Relaxed surfaces of SrSi4O9 (Pbcm)

Miller indices refer to the conventional cell with roughly a = 4.7 Å, b = 21.5 Å, c = 7.8 Å. A slab's termination, or an adsorbate's site, needn't be the most stable one. Unless it was free, the lattice is the bulk crystal's, which may come from another functional.

A (010) slab (36 O, 16 Si and 4 Sr atoms), relaxed in r2SCAN:
56
Lattice="4.6957 0 0 0 7.8203 0 0 0 35.6196" pbc="T T F"
Sr 3.915 5.865 8.052
O 1.085 4.358 8.159
O 1.085 7.372 8.159
O 2.065 1.955 8.96
Si 1.658 0.431 9.335
Si 1.658 3.48 9.335
O 3.048 4.219 9.868
O 3.048 7.512 9.868
O 0.712 0.51 10.676
O 0.712 3.4 10.676
Si 4.152 4.32 11.05
O 4.636 5.865 11.015
Si 4.152 7.411 11.05
O 3.553 3.935 12.498
O 3.553 7.795 12.498
O 0.017 1.955 13.838
Si 4.202 0.428 13.906
Si 4.202 3.482 13.906
O 0.775 4.402 14.257
O 0.775 7.328 14.257
O 3.113 0.368 15.109
O 3.113 3.542 15.109
Si 1.741 4.32 15.574
Si 1.741 7.41 15.574
O 2.151 5.865 15.947
O 1.088 0.284 16.828
O 1.088 3.626 16.828
Sr 3.96 1.955 17.268
Sr 0.736 5.865 18.352
O 3.608 4.194 18.792
O 3.608 7.536 18.792
O 2.544 1.955 19.673
Si 2.955 0.41 20.045
Si 2.955 3.5 20.045
O 1.583 4.278 20.511
O 1.583 7.452 20.511
O 3.92 0.492 21.363
O 3.92 3.418 21.363
Si 0.494 4.338 21.714
Si 0.494 7.392 21.714
O 4.679 5.865 21.781
O 1.143 0.025 23.122
O 1.143 3.885 23.122
Si 0.544 0.41 24.57
O 0.06 1.955 24.605
Si 0.544 3.5 24.57
O 3.983 4.42 24.943
O 3.983 7.31 24.943
O 1.648 0.309 25.751
O 1.648 3.601 25.751
Si 3.038 4.341 26.284
Si 3.038 7.39 26.284
O 2.631 5.865 26.66
O 3.611 0.448 27.46
O 3.611 3.462 27.46
Sr 0.781 1.955 27.568
